Relaxed surfaces of Y3VO6 (Cmc21)

Miller indices refer to the conventional cell with roughly a = 8.8 Å, b = 11.1 Å, c = 5.4 Å. A slab's termination, or an adsorbate's site, needn't be the most stable one. Unless it was free, the lattice is the bulk crystal's, which may come from another functional.

A (350) slab (60 O, 10 V and 30 Y atoms, net moment 20 μB), relaxed in r2SCAN+U with the first 40 atoms held:
100
Lattice="5.4668 0 0 0 27.6656 0 0 0 24.7013" pbc="T T F"
O 1.853 0.846 9.853
O 1.853 9.946 9.944
O 4.691 13.666 9.858
Y 3.035 21.466 10.024
O 4.525 23.086 10.032
O 4.525 4.556 10.097
Y 0.301 16.004 10.119
O 2.014 19.364 10.078
Y 0.551 2.852 10.195
V 2.866 8.355 10.154
Y 3.285 25.015 10.235
Y 3.035 11.863 10.31
V 0.132 19.513 10.276
O 1.791 23.312 10.333
O 1.791 4.782 10.397
Y 0.301 6.402 10.406
O 4.748 8.503 10.352
O 4.586 17.921 10.485
O 1.957 14.202 10.571
O 4.586 27.022 10.577
O 1.853 7.712 11.625
O 4.691 20.532 11.63
O 1.853 16.812 11.716
Y 3.035 0.666 11.796
O 4.525 2.286 11.804
O 4.525 11.422 11.869
V 2.866 15.221 11.926
Y 0.301 22.87 11.891
O 2.014 26.23 11.85
Y 3.285 4.215 12.007
Y 0.551 9.718 11.967
V 0.132 26.379 12.048
O 1.791 2.512 12.105
O 4.748 15.369 12.124
Y 3.035 18.729 12.082
O 1.791 11.648 12.169
Y 0.301 13.268 12.178
O 4.586 6.222 12.349
O 1.957 21.068 12.343
O 4.586 24.787 12.257
O 1.902 23.997 6.418
O 4.428 18.49 6.574
V 2.851 22.386 6.617
Y 0.342 16.946 6.762
O 4.7 22.321 6.847
Y 2.832 25.842 6.95
O 1.572 18.612 7.008
Y 0.202 20.339 6.987
O 2.076 0.168 7.176
O 4.718 13.64 7.158
O 2.228 3.296 8.125
O 1.789 21.598 8.071
O 4.523 25.452 8.165
V 2.869 1.585 8.254
V 0.032 12.687 8.347
O 4.44 16.288 8.327
Y 0.516 23.631 8.327
O 4.604 6.936 8.376
O 1.831 12.66 8.365
O 1.707 16.242 8.384
Y 3.182 18.198 8.385
Y 0.207 8.871 8.478
Y 3.059 14.541 8.454
O 4.779 11.05 8.649
O 4.703 1.578 8.652
Y 3.06 5.238 8.661
O 1.738 25.523 8.745
Y 0.372 27.353 8.728
O 1.821 7.373 8.892
O 4.53 20.121 8.85
O 4.555 27.361 13.31
O 1.797 14.613 13.351
Y 0.327 1.829 13.541
Y 3.105 7.38 13.474
O 4.472 9.211 13.457
O 1.97 5.49 13.55
O 2.048 23.682 13.554
Y 0.326 20.192 13.748
Y 2.94 25.862 13.723
O 1.871 0.132 13.825
Y 0.449 16.535 13.818
O 4.44 18.491 13.817
O 4.566 22.073 13.838
V 0.136 5.483 13.947
Y 3.25 11.103 13.875
O 1.707 18.444 13.873
V 2.766 22.046 13.855
O 1.79 9.282 14.036
O 4.963 3.772 14.078
O 4.523 13.136 14.131
O 4.81 6.9 15.025
O 1.988 21.087 15.042
Y 2.937 14.396 15.215
O 4.306 16.123 15.196
Y 0.099 8.891 15.252
O 1.968 12.413 15.356
Y 3.075 17.789 15.44
V 0.119 12.348 15.584
O 1.696 16.244 15.628
O 4.636 10.736 15.783

A (350) slab with OH added as an adsorbate (1 H, 61 O, 10 V and 30 Y atoms, net moment 19 μB), relaxed in r2SCAN+U with the first 30 atoms held:
102
Lattice="5.4668 0 0 0 27.6656 0 0 0 24.7013" pbc="T T F"
O 1.902 23.997 6.418
O 4.428 18.49 6.574
V 2.851 22.386 6.617
Y 0.342 16.946 6.761
O 4.7 22.321 6.847
Y 2.832 25.842 6.95
O 1.572 18.612 7.008
Y 0.202 20.339 6.987
O 2.076 0.168 7.176
O 4.718 13.64 7.157
O 2.228 3.296 8.125
O 1.789 21.598 8.071
O 4.523 25.452 8.165
V 2.869 1.585 8.254
V 0.032 12.687 8.347
O 4.44 16.288 8.327
Y 0.516 23.631 8.327
O 4.604 6.936 8.376
O 1.831 12.66 8.365
O 1.707 16.242 8.384
Y 3.182 18.198 8.385
Y 0.207 8.871 8.478
Y 3.059 14.541 8.454
O 4.779 11.05 8.649
O 4.703 1.578 8.652
Y 3.06 5.238 8.66
O 1.738 25.523 8.745
Y 0.372 27.353 8.728
O 1.821 7.373 8.892
O 4.53 20.121 8.85
O 1.791 0.976 9.804
O 1.836 9.902 9.822
O 4.672 13.577 9.799
Y 0.571 2.947 10.059
O 4.524 4.596 10.081
V 2.887 8.317 10.106
Y 0.337 15.93 10.125
Y 3.104 21.529 10.061
O 4.628 23.194 10.14
Y 3.031 11.756 10.244
V 0.183 19.45 10.22
O 2.074 19.409 10.161
O 1.861 23.283 10.249
Y 3.326 24.985 10.229
O 1.827 4.877 10.434
O 4.765 8.614 10.44
Y 0.281 6.413 10.509
O 4.705 17.851 10.536
O 2.003 14.196 10.614
O 4.558 26.99 10.642
Y 2.99 0.789 11.628
O 1.885 7.855 11.631
O 1.93 16.776 11.553
O 4.707 20.374 11.578
O 4.512 2.325 11.66
O 1.684 25.57 11.783
O 4.479 11.469 11.881
Y 0.545 9.765 11.952
V 2.859 15.206 12.001
Y 3.169 18.643 11.99
Y 0.57 23.41 12.001
O 1.758 2.603 12.114
Y 3.283 4.265 12.111
O 4.756 15.322 12.054
O 1.781 11.605 12.156
V 0.13 26.662 12.21
Y 0.267 13.24 12.28
O 4.561 6.166 12.407
O 1.994 21.439 12.395
O 4.463 25.002 12.388
O 1.507 27.655 13.242
Y 0.181 1.901 13.421
O 1.722 14.643 13.398
O 4.302 27.623 13.361
Y 3.093 7.463 13.486
O 4.473 9.261 13.484
O 1.919 5.567 13.604
Y 0.395 20.306 13.585
Y 2.868 25.777 13.588
Y 0.422 16.599 13.75
O 1.725 18.473 13.689
O 4.651 22.201 13.721
O 4.492 18.623 13.831
Y 3.2 11.167 13.871
V 2.885 22.093 13.939
O 2.08 23.757 13.907
O 4.801 3.815 14.009
V 0.1 5.519 14.022
O 1.799 9.286 14.105
O 4.413 13.131 14.179
O 4.117 16.193 14.88
O 2.149 20.976 15.028
O 4.796 6.943 15.065
Y 0.084 8.955 15.275
O 1.746 12.443 15.319
Y 2.843 14.505 15.324
Y 3.014 17.945 15.314
O 1.595 16.387 15.64
V 5.42 12.475 15.722
O 4.624 10.801 15.812
O 4.444 13.745 16.871
H 4.447 13.6 17.817

A (350) slab with O added as an adsorbate (61 O, 10 V and 30 Y atoms, net moment 18 μB), relaxed in r2SCAN+U with the first 30 atoms held:
101
Lattice="5.4668 0 0 0 27.6656 0 0 0 24.7013" pbc="T T F"
O 1.902 23.997 6.418
O 4.428 18.49 6.574
V 2.851 22.386 6.617
Y 0.342 16.946 6.761
O 4.7 22.321 6.847
Y 2.832 25.842 6.95
O 1.572 18.612 7.008
Y 0.202 20.339 6.987
O 2.076 0.168 7.176
O 4.718 13.64 7.157
O 2.228 3.296 8.125
O 1.789 21.598 8.071
O 4.523 25.452 8.165
V 2.869 1.585 8.254
V 0.032 12.687 8.347
O 4.44 16.288 8.327
Y 0.516 23.631 8.327
O 4.604 6.936 8.376
O 1.831 12.66 8.365
O 1.707 16.242 8.384
Y 3.182 18.198 8.385
Y 0.207 8.871 8.478
Y 3.059 14.541 8.454
O 4.779 11.05 8.649
O 4.703 1.578 8.652
Y 3.06 5.238 8.66
O 1.738 25.523 8.745
Y 0.372 27.353 8.728
O 1.821 7.373 8.892
O 4.53 20.121 8.85
O 1.79 0.979 9.804
O 1.833 9.894 9.81
O 4.675 13.572 9.799
Y 0.57 2.947 10.06
O 4.522 4.599 10.085
V 2.886 8.31 10.108
Y 0.342 15.942 10.129
Y 3.102 21.53 10.064
O 4.627 23.195 10.141
Y 3.031 11.745 10.223
O 2.073 19.404 10.165
V 0.182 19.454 10.224
O 1.861 23.285 10.249
Y 3.326 24.986 10.23
O 1.825 4.879 10.433
O 4.762 8.612 10.436
Y 0.278 6.413 10.51
O 4.705 17.854 10.539
O 2.003 14.203 10.624
O 4.557 26.994 10.642
Y 2.988 0.792 11.63
O 1.881 7.857 11.633
O 1.93 16.77 11.571
O 4.705 20.373 11.582
O 4.509 2.33 11.663
O 1.685 25.578 11.782
Y 0.534 9.759 11.942
O 4.474 11.461 11.858
V 2.862 15.204 12.033
O 4.762 15.316 12.045
Y 3.169 18.642 11.997
Y 0.569 23.414 12.003
O 1.756 2.608 12.115
Y 3.281 4.269 12.114
O 1.771 11.597 12.123
Y 0.276 13.241 12.227
V 0.129 26.669 12.211
O 4.55 6.179 12.411
O 1.993 21.44 12.393
O 4.463 25.008 12.389
O 1.505 27.662 13.243
Y 0.179 1.91 13.424
O 1.72 14.616 13.412
O 4.301 27.63 13.362
Y 3.077 7.466 13.497
O 4.448 9.27 13.47
O 1.909 5.572 13.607
Y 0.395 20.31 13.591
Y 2.867 25.782 13.589
O 1.723 18.475 13.694
O 4.651 22.207 13.717
Y 3.189 11.152 13.823
Y 0.423 16.59 13.751
O 4.494 18.625 13.841
V 2.885 22.098 13.935
O 2.079 23.761 13.9
O 4.799 3.832 14.008
V 0.092 5.539 14.029
O 1.771 9.298 14.101
O 4.39 13.089 14.12
O 4.074 16.173 14.815
O 2.148 20.985 15.024
O 4.799 6.982 15.063
Y 0.051 9.011 15.277
O 1.59 12.488 15.317
Y 3.01 17.94 15.314
Y 2.822 14.511 15.382
O 1.58 16.394 15.647
O 4.555 10.874 15.738
V 5.305 12.579 15.696
O 4.499 13.658 16.722

A (350) slab with O2H added as an adsorbate (1 H, 62 O, 10 V and 30 Y atoms, net moment 19 μB), relaxed in r2SCAN+U with the first 30 atoms held:
103
Lattice="5.4668 0 0 0 27.6656 0 0 0 24.7013" pbc="T T F"
O 1.902 23.997 6.418
O 4.428 18.49 6.574
V 2.851 22.386 6.617
Y 0.342 16.946 6.761
O 4.7 22.321 6.847
Y 2.832 25.842 6.95
O 1.572 18.612 7.008
Y 0.202 20.339 6.987
O 2.076 0.168 7.176
O 4.718 13.64 7.157
O 2.228 3.296 8.125
O 1.789 21.598 8.071
O 4.523 25.452 8.165
V 2.869 1.585 8.254
V 0.032 12.687 8.347
O 4.44 16.288 8.327
Y 0.516 23.631 8.327
O 4.604 6.936 8.376
O 1.831 12.66 8.365
O 1.707 16.242 8.384
Y 3.182 18.198 8.385
Y 0.207 8.871 8.478
Y 3.059 14.541 8.454
O 4.779 11.05 8.649
O 4.703 1.578 8.652
Y 3.06 5.238 8.66
O 1.738 25.523 8.745
Y 0.372 27.353 8.728
O 1.821 7.373 8.892
O 4.53 20.121 8.85
O 1.792 0.974 9.804
O 1.843 9.902 9.82
O 4.676 13.596 9.799
Y 0.574 2.95 10.061
O 4.527 4.597 10.08
V 2.894 8.312 10.105
Y 0.331 15.917 10.121
Y 3.102 21.528 10.059
O 4.627 23.189 10.143
Y 3.035 11.75 10.247
V 0.179 19.442 10.216
O 2.07 19.404 10.159
Y 3.326 24.984 10.231
O 1.86 23.28 10.251
O 1.829 4.876 10.434
O 4.771 8.617 10.439
Y 0.286 6.415 10.511
O 4.698 17.844 10.52
O 2.001 14.203 10.598
O 4.558 26.985 10.643
Y 2.993 0.794 11.629
O 1.895 7.854 11.63
O 1.909 16.77 11.571
O 4.705 20.353 11.586
O 4.517 2.324 11.661
O 1.682 25.561 11.787
O 4.493 11.478 11.876
Y 0.562 9.768 11.954
V 2.858 15.188 11.979
Y 3.164 18.627 11.977
Y 0.572 23.411 12.006
O 1.763 2.604 12.116
Y 3.288 4.271 12.116
O 4.747 15.348 12.087
O 1.79 11.619 12.152
V 0.13 26.661 12.212
Y 0.267 13.237 12.315
O 4.569 6.166 12.407
O 1.989 21.43 12.401
O 4.463 24.997 12.391
O 1.51 27.653 13.239
Y 0.185 1.906 13.423
O 1.752 14.657 13.405
O 4.305 27.62 13.361
Y 3.107 7.471 13.491
O 4.49 9.258 13.475
O 1.93 5.57 13.603
Y 0.407 20.287 13.577
Y 2.869 25.778 13.59
Y 0.45 16.626 13.73
O 1.763 18.486 13.704
O 4.658 22.178 13.726
O 4.52 18.53 13.799
Y 3.23 11.177 13.882
V 2.89 22.086 13.942
O 2.089 23.749 13.906
O 4.81 3.821 14.007
V 0.112 5.527 14.025
O 1.813 9.287 14.097
O 4.426 13.161 14.182
O 2.162 20.964 15.03
O 4.816 6.957 15.062
O 4.304 16.15 15.189
Y 0.1 8.978 15.274
O 1.819 12.397 15.297
Y 3.082 17.938 15.343
Y 2.79 14.452 15.362
O 1.674 16.421 15.562
V 0.016 12.52 15.742
O 4.655 10.847 15.758
H 5.279 15.319 16.085
O 0.222 14.543 16.62
O 4.488 13.751 16.953

A (350) slab (60 O, 10 V and 30 Y atoms, net moment 20 μB), relaxed in r2SCAN+U with the first 30 atoms held:
100
Lattice="5.4668 0 0 0 27.6656 0 0 0 24.7013" pbc="T T F"
O 1.902 23.997 6.418
O 4.428 18.49 6.574
V 2.851 22.386 6.617
Y 0.342 16.946 6.761
O 4.7 22.321 6.847
Y 2.832 25.842 6.95
O 1.572 18.612 7.008
Y 0.202 20.339 6.987
O 2.076 0.168 7.176
O 4.718 13.64 7.157
O 2.228 3.296 8.125
O 1.789 21.598 8.071
O 4.523 25.452 8.165
V 2.869 1.585 8.254
V 0.032 12.687 8.347
O 4.44 16.288 8.327
Y 0.516 23.631 8.327
O 4.604 6.936 8.376
O 1.831 12.66 8.365
O 1.707 16.242 8.384
Y 3.182 18.198 8.385
Y 0.207 8.871 8.478
Y 3.059 14.541 8.454
O 4.779 11.05 8.649
O 4.703 1.578 8.652
Y 3.06 5.238 8.66
O 1.738 25.523 8.745
Y 0.372 27.353 8.728
O 1.821 7.373 8.892
O 4.53 20.121 8.85
O 1.792 0.974 9.804
O 1.844 9.899 9.821
O 4.673 13.587 9.804
Y 0.572 2.948 10.06
O 4.526 4.596 10.08
V 2.895 8.308 10.107
Y 0.332 15.944 10.12
Y 3.103 21.53 10.055
O 4.627 23.191 10.139
Y 3.043 11.738 10.245
O 2.071 19.415 10.155
V 0.181 19.452 10.22
Y 3.325 24.983 10.231
O 1.859 23.278 10.253
O 1.828 4.876 10.434
O 4.772 8.618 10.441
Y 0.284 6.414 10.513
O 4.693 17.858 10.527
O 1.988 14.202 10.594
O 4.557 26.984 10.643
O 1.936 16.794 11.529
Y 2.991 0.789 11.629
O 1.895 7.853 11.632
O 4.712 20.37 11.586
O 4.513 2.321 11.659
O 1.682 25.559 11.786
O 4.502 11.473 11.874
V 2.867 15.226 11.938
Y 0.567 9.765 11.963
Y 3.162 18.657 11.991
Y 0.569 23.403 12.005
O 1.759 2.6 12.115
Y 3.284 4.267 12.115
O 4.755 15.349 12.076
O 1.802 11.615 12.16
V 0.129 26.656 12.211
Y 0.282 13.239 12.252
O 4.564 6.163 12.407
O 1.999 21.416 12.402
O 4.462 24.993 12.39
O 1.508 27.648 13.24
Y 0.182 1.9 13.421
O 1.763 14.663 13.368
O 4.302 27.616 13.361
Y 3.104 7.466 13.494
O 4.495 9.246 13.477
O 1.923 5.567 13.601
Y 0.401 20.289 13.59
Y 2.867 25.772 13.589
O 1.739 18.464 13.705
O 4.655 22.183 13.732
Y 0.424 16.603 13.778
O 4.499 18.576 13.819
Y 3.244 11.161 13.897
V 2.888 22.081 13.944
O 2.083 23.744 13.903
O 4.802 3.811 14.007
V 0.104 5.516 14.023
O 1.815 9.295 14.107
O 4.488 13.163 14.175
O 2.153 20.964 15.034
O 4.797 6.934 15.065
O 4.243 16.202 15.101
Y 2.881 14.508 15.224
Y 0.096 8.948 15.286
O 1.932 12.471 15.34
Y 3.045 17.939 15.345
V 0.096 12.402 15.629
O 1.655 16.367 15.601
O 4.622 10.773 15.815
